Relaxed point defects in WN4Si2 (R3m)

Each is one defect in a periodic cell, named by the atoms that it adds and removes. Nearby atoms may have rearranged, and its site needn't be the most stable one. Unless it was free, the lattice is the bulk crystal's, which may come from another functional.

C in place of one N atom (CN47Si24W12, charge -1), loosely relaxed in HSE06:
84
Lattice="-8.6804 5.0116 0 0 10.0232 0 -1.4467 -0.8353 -9.9418" pbc="T T T"
W -1.448 -0.833 -9.939
W -4.335 4.176 -9.94
W -1.448 4.182 -9.94
W -2.894 6.684 -9.936
W -4.335 9.186 -9.938
N -1.45 0.852 -8.698
N -5.785 3.343 -8.701
N -2.891 3.343 -8.7
N -7.233 5.847 -8.7
N -4.354 5.845 -8.699
N -1.431 5.847 -8.698
N -5.794 8.344 -8.698
N -8.679 8.355 -8.7
N -2.891 8.354 -8.686
N -7.231 10.858 -8.701
N -4.334 10.872 -8.698
N -8.67 13.354 -8.698
Si -1.446 0.839 -6.975
Si -5.785 3.342 -6.974
Si -2.892 3.344 -6.974
Si -7.233 5.847 -6.974
Si -4.341 5.849 -6.978
Si -1.444 5.849 -6.977
Si -8.679 8.354 -6.973
Si -5.786 8.351 -6.977
Si -2.892 8.353 -6.966
Si -7.231 10.859 -6.975
Si -4.337 10.861 -6.977
Si -8.678 13.363 -6.975
N -4.339 2.509 -6.482
N -1.446 2.511 -6.484
N -8.68 5.012 -6.489
N -5.788 5.011 -6.482
N -2.893 5.014 -6.487
N -7.235 7.517 -6.482
N -4.343 7.516 -6.481
N -1.443 7.517 -6.481
N -8.677 10.024 -6.482
N -5.785 10.023 -6.487
N -2.892 10.027 -6.482
N -7.229 12.528 -6.484
N -1.447 0.853 -3.51
N -5.785 3.338 -3.459
N -2.896 3.344 -3.459
N -7.238 5.846 -3.459
N -4.345 5.844 -3.459
N -1.449 5.849 -3.46
N -2.91 8.341 -3.511
N -8.681 8.357 -3.458
N -5.791 8.35 -3.459
N -7.231 10.856 -3.459
N -4.339 10.857 -3.46
N -8.666 13.355 -3.509
Si -2.886 1.666 -2.97
Si -7.241 4.171 -2.97
Si -4.341 4.176 -2.964
Si -1.448 4.179 -2.967
Si -8.689 6.68 -2.97
Si -5.791 6.68 -2.966
Si -2.896 6.689 -2.969
Si -7.234 9.188 -2.965
Si -4.334 9.182 -2.971
Si -1.448 9.187 -3
Si -8.68 11.701 -2.97
Si -5.784 11.691 -2.966
N -2.892 1.675 -1.244
N -7.23 4.174 -1.244
N -4.338 4.178 -1.239
N -1.444 4.178 -1.241
N -8.68 6.689 -1.243
N -5.786 6.682 -1.24
N -2.897 6.68 -1.243
N -7.234 9.19 -1.24
N -4.341 9.187 -1.246
C -1.443 9.187 -1.232
N -8.675 11.695 -1.244
N -5.784 11.694 -1.24
W -4.338 2.505 0.001
W -1.448 2.509 0
W -5.788 5.012 0.001
W -7.23 7.518 0
W -4.342 7.52 0
W -5.784 10.023 -0.001
W -7.231 12.529 0.001
